Relaxed structures from a DFT study of SiCl2N(CH3)2 adsorbed on Si-terminated NiSi2(111)

They can include metastable forms and reference structures, such as a clean host or a free molecule. Learned potentials proposed many of the starting structures, and made any amorphous part.

A slab (C2Cl2H6NNi36Si73), relaxed in rev-vdW-DF2 with the first 54 atoms held:
120
Lattice="11.5344 0 0 -5.7672 9.9891 0 0 0 27.5" pbc="T T F"
Si 0 2.22 6
Si 3.845 2.22 6
Si 7.69 2.22 6
Si -1.922 5.55 6
Si 1.922 5.55 6
Si 5.767 5.55 6
Si -3.845 8.879 6
Si 0 8.879 6
Si 3.845 8.879 6
Ni 1.922 1.11 6.785
Ni 5.767 1.11 6.785
Ni 9.612 1.11 6.785
Ni 0 4.44 6.785
Ni 3.845 4.44 6.785
Ni 7.69 4.44 6.785
Ni -1.922 7.769 6.785
Ni 1.922 7.769 6.785
Ni 5.767 7.769 6.785
Si 0 0 7.57
Si 3.845 0 7.57
Si 7.69 0 7.57
Si -1.922 3.33 7.57
Si 1.922 3.33 7.57
Si 5.767 3.33 7.57
Si -3.845 6.659 7.57
Si 0 6.659 7.57
Si 3.845 6.659 7.57
Si 1.922 1.11 9.139
Si 5.767 1.11 9.139
Si 9.612 1.11 9.139
Si 0 4.44 9.139
Si 3.845 4.44 9.139
Si 7.69 4.44 9.139
Si -1.922 7.769 9.139
Si 1.922 7.769 9.139
Si 5.767 7.769 9.139
Ni 0 0 9.924
Ni 3.845 0 9.924
Ni 7.69 0 9.924
Ni -1.922 3.33 9.924
Ni 1.922 3.33 9.924
Ni 5.767 3.33 9.924
Ni -3.845 6.659 9.924
Ni 0 6.659 9.924
Ni 3.845 6.659 9.924
Si 0 2.22 10.709
Si 3.845 2.22 10.709
Si 7.69 2.22 10.709
Si -1.922 5.55 10.709
Si 1.922 5.55 10.709
Si 5.767 5.55 10.709
Si -3.845 8.879 10.709
Si 0 8.879 10.709
Si 3.845 8.879 10.709
Si -1.888 3.308 12.276
Si 1.953 3.313 12.276
Si 5.8 3.307 12.276
Si -3.807 6.646 12.276
Si 3.88 6.64 12.272
Si 0.033 6.65 12.275
Si -5.738 9.973 12.275
Si -1.894 9.975 12.273
Si 1.941 9.958 12.269
Ni 7.722 2.174 13.043
Ni 0.035 2.199 13.065
Ni 3.881 2.202 13.06
Ni -1.876 5.537 13.053
Ni 1.962 5.539 13.06
Ni 5.805 5.532 13.065
Ni -3.811 8.865 13.056
Ni 0.015 8.866 13.097
Ni 3.869 8.856 13.056
Si 9.648 1.082 13.848
Si 0.044 4.422 13.847
Si 3.88 4.418 13.85
Si 7.736 4.402 13.782
Si 5.8 7.756 13.829
Si 1.963 1.093 13.858
Si 5.797 1.1 13.891
Si -1.904 7.745 13.887
Si 1.947 7.754 13.858
Si 0.05 2.193 15.446
Si 7.756 2.156 15.427
Si -1.851 5.518 15.441
Si 1.991 5.532 15.441
Si 5.841 5.524 15.445
Si 3.882 8.84 15.435
Si -3.802 8.886 15.447
Si 3.881 2.194 15.454
Si 0.007 8.871 15.482
Ni 7.787 4.361 16.038
Ni 5.81 7.747 16.121
Ni 1.97 1.1 16.171
Ni 5.805 1.121 16.22
Ni 9.671 1.059 16.159
Ni 0.078 4.418 16.155
Ni 3.924 4.422 16.157
Ni -1.919 7.731 16.212
Ni 1.94 7.753 16.165
Si -1.862 3.298 16.872
Si 1.988 3.318 16.887
Si 5.873 3.379 16.93
Si 0.024 6.631 16.892
Si 3.887 6.65 16.892
Si 7.678 6.563 16.903
Si -5.716 9.947 16.896
Si -1.888 9.968 16.939
Si 1.966 9.971 16.884
H 7.915 2.596 18.937
N 6.167 3.836 18.883
Si 7.136 5.507 18.945
H 4.225 4.675 19.208
H 6.375 1.78 19.352
H 4.341 2.904 19.408
C 6.959 2.705 19.467
C 4.849 3.863 19.595
Cl -2.652 5.111 20.007
Cl 5.998 6.67 20.253
H 7.154 2.894 20.532
H 5.008 3.993 20.674

A slab (C2Cl2H6NNi36Si73), relaxed in rev-vdW-DF2 with the first 54 atoms held:
120
Lattice="11.5344 0 0 -5.7672 9.9891 0 0 0 27.5" pbc="T T F"
Si 0 2.22 6
Si 3.845 2.22 6
Si 7.69 2.22 6
Si -1.922 5.55 6
Si 1.922 5.55 6
Si 5.767 5.55 6
Si -3.845 8.879 6
Si 0 8.879 6
Si 3.845 8.879 6
Ni 1.922 1.11 6.785
Ni 5.767 1.11 6.785
Ni 9.612 1.11 6.785
Ni 0 4.44 6.785
Ni 3.845 4.44 6.785
Ni 7.69 4.44 6.785
Ni -1.922 7.769 6.785
Ni 1.922 7.769 6.785
Ni 5.767 7.769 6.785
Si 0 0 7.57
Si 3.845 0 7.57
Si 7.69 0 7.57
Si -1.922 3.33 7.57
Si 1.922 3.33 7.57
Si 5.767 3.33 7.57
Si -3.845 6.659 7.57
Si 0 6.659 7.57
Si 3.845 6.659 7.57
Si 1.922 1.11 9.139
Si 5.767 1.11 9.139
Si 9.612 1.11 9.139
Si 0 4.44 9.139
Si 3.845 4.44 9.139
Si 7.69 4.44 9.139
Si -1.922 7.769 9.139
Si 1.922 7.769 9.139
Si 5.767 7.769 9.139
Ni 0 0 9.924
Ni 3.845 0 9.924
Ni 7.69 0 9.924
Ni -1.922 3.33 9.924
Ni 1.922 3.33 9.924
Ni 5.767 3.33 9.924
Ni -3.845 6.659 9.924
Ni 0 6.659 9.924
Ni 3.845 6.659 9.924
Si 0 2.22 10.709
Si 3.845 2.22 10.709
Si 7.69 2.22 10.709
Si -1.922 5.55 10.709
Si 1.922 5.55 10.709
Si 5.767 5.55 10.709
Si -3.845 8.879 10.709
Si 0 8.879 10.709
Si 3.845 8.879 10.709
Si -1.889 3.312 12.274
Si 1.956 3.31 12.276
Si 5.801 3.312 12.274
Si -3.811 6.64 12.278
Si 0.032 6.64 12.273
Si 3.88 6.638 12.274
Si -5.732 9.969 12.274
Si -1.891 9.969 12.274
Si 1.956 9.969 12.263
Ni 0.032 2.197 13.06
Ni 3.884 2.197 13.059
Ni 7.725 2.191 13.056
Ni -1.887 5.529 13.069
Ni 1.958 5.533 13.06
Ni 5.804 5.529 13.07
Ni -3.808 8.857 13.07
Ni 0.042 8.862 13.057
Ni 3.876 8.861 13.055
Si 7.728 4.41 13.837
Si -1.878 7.75 13.838
Si 5.8 7.75 13.836
Si 1.961 1.092 13.853
Si 5.805 1.088 13.856
Si 9.649 1.086 13.854
Si 0.042 4.415 13.851
Si 3.88 4.415 13.853
Si 1.961 7.749 13.854
Si 0.054 2.183 15.443
Si 3.904 2.185 15.444
Si 7.744 2.184 15.434
Si 1.981 5.52 15.443
Si 0.058 8.849 15.434
Si 3.901 8.847 15.433
Si -1.863 5.514 15.461
Si 5.818 5.512 15.467
Si -3.787 8.854 15.467
Ni 7.747 4.391 16.126
Ni -1.852 7.743 16.127
Ni 5.814 7.742 16.123
Ni 1.979 1.087 16.161
Ni 5.825 1.076 16.166
Ni 9.667 1.075 16.163
Ni 0.064 4.403 16.159
Ni 3.893 4.402 16.161
Ni 1.98 7.739 16.163
Si -1.874 3.301 16.88
Si 1.978 3.297 16.881
Si 5.831 3.303 16.897
Si -3.786 6.625 16.89
Si 0.049 6.632 16.88
Si 3.91 6.633 16.896
Si -5.712 9.945 16.898
Si -1.868 9.947 16.897
Si 1.979 9.956 16.87
Si -3.739 6.586 19.242
H -1.57 3.862 19.929
Cl 6.037 5.663 19.875
H -0.311 5.982 19.924
Cl -3.78 8.569 19.886
H 8.184 3.899 20.035
N -2.417 5.799 19.989
H -1.194 7.528 20.038
C -2.431 4.393 20.374
C -1.187 6.483 20.373
H -2.366 4.291 21.473
H -1.064 6.471 21.472

A slab (C2Cl2H6NNi36Si73), relaxed in rev-vdW-DF2 with the first 54 atoms held:
120
Lattice="11.5344 0 0 -5.7672 9.9891 0 0 0 27.5" pbc="T T F"
Si 0 2.22 6
Si 3.845 2.22 6
Si 7.69 2.22 6
Si -1.922 5.55 6
Si 1.922 5.55 6
Si 5.767 5.55 6
Si -3.845 8.879 6
Si 0 8.879 6
Si 3.845 8.879 6
Ni 1.922 1.11 6.785
Ni 5.767 1.11 6.785
Ni 9.612 1.11 6.785
Ni 0 4.44 6.785
Ni 3.845 4.44 6.785
Ni 7.69 4.44 6.785
Ni -1.922 7.769 6.785
Ni 1.922 7.769 6.785
Ni 5.767 7.769 6.785
Si 0 0 7.57
Si 3.845 0 7.57
Si 7.69 0 7.57
Si -1.922 3.33 7.57
Si 1.922 3.33 7.57
Si 5.767 3.33 7.57
Si -3.845 6.659 7.57
Si 0 6.659 7.57
Si 3.845 6.659 7.57
Si 1.922 1.11 9.139
Si 5.767 1.11 9.139
Si 9.612 1.11 9.139
Si 0 4.44 9.139
Si 3.845 4.44 9.139
Si 7.69 4.44 9.139
Si -1.922 7.769 9.139
Si 1.922 7.769 9.139
Si 5.767 7.769 9.139
Ni 0 0 9.924
Ni 3.845 0 9.924
Ni 7.69 0 9.924
Ni -1.922 3.33 9.924
Ni 1.922 3.33 9.924
Ni 5.767 3.33 9.924
Ni -3.845 6.659 9.924
Ni 0 6.659 9.924
Ni 3.845 6.659 9.924
Si 0 2.22 10.709
Si 3.845 2.22 10.709
Si 7.69 2.22 10.709
Si -1.922 5.55 10.709
Si 1.922 5.55 10.709
Si 5.767 5.55 10.709
Si -3.845 8.879 10.709
Si 0 8.879 10.709
Si 3.845 8.879 10.709
Si -1.89 3.313 12.273
Si 1.956 3.311 12.275
Si 5.801 3.312 12.274
Si -3.812 6.64 12.278
Si 0.032 6.64 12.274
Si 3.88 6.639 12.274
Si -5.732 9.97 12.274
Si -1.891 9.969 12.274
Si 1.956 9.97 12.263
Ni 0.031 2.198 13.06
Ni 3.884 2.197 13.059
Ni 7.725 2.192 13.057
Ni -1.887 5.53 13.069
Ni 1.958 5.534 13.061
Ni 5.804 5.529 13.07
Ni -3.808 8.858 13.07
Ni 0.042 8.864 13.056
Ni 3.875 8.862 13.055
Si 7.728 4.411 13.839
Si -1.878 7.752 13.837
Si 5.8 7.75 13.836
Si 1.961 1.093 13.852
Si 5.805 1.089 13.856
Si 9.649 1.087 13.854
Si 0.042 4.416 13.851
Si 3.88 4.415 13.854
Si 1.961 7.749 13.854
Si 0.054 2.185 15.442
Si 3.904 2.186 15.444
Si 7.745 2.186 15.434
Si 1.981 5.521 15.444
Si 3.9 8.847 15.433
Si 0.059 8.851 15.434
Si -1.862 5.516 15.461
Si 5.818 5.512 15.467
Si -3.787 8.854 15.467
Ni 7.748 4.394 16.128
Ni -1.851 7.745 16.126
Ni 5.813 7.742 16.123
Ni 1.979 1.087 16.16
Ni 5.826 1.078 16.166
Ni 9.666 1.076 16.163
Ni 0.063 4.403 16.159
Ni 3.893 4.402 16.162
Ni 1.98 7.74 16.163
Si -1.875 3.301 16.881
Si 1.978 3.298 16.881
Si 5.831 3.305 16.897
Si -3.786 6.628 16.892
Si 0.048 6.632 16.881
Si 3.91 6.634 16.899
Si -5.713 9.947 16.894
Si -1.868 9.948 16.896
Si 1.979 9.957 16.869
Si -3.719 6.628 19.244
H -1.38 4.056 19.915
Cl 6.114 5.619 19.902
H -0.258 6.256 19.938
Cl -3.866 8.615 19.86
H 8.377 3.98 20.047
N -2.348 5.936 19.994
H -1.24 7.741 20.043
C -2.267 4.53 20.374
C -1.167 6.7 20.381
H -2.181 4.43 21.471
H -1.049 6.7 21.481
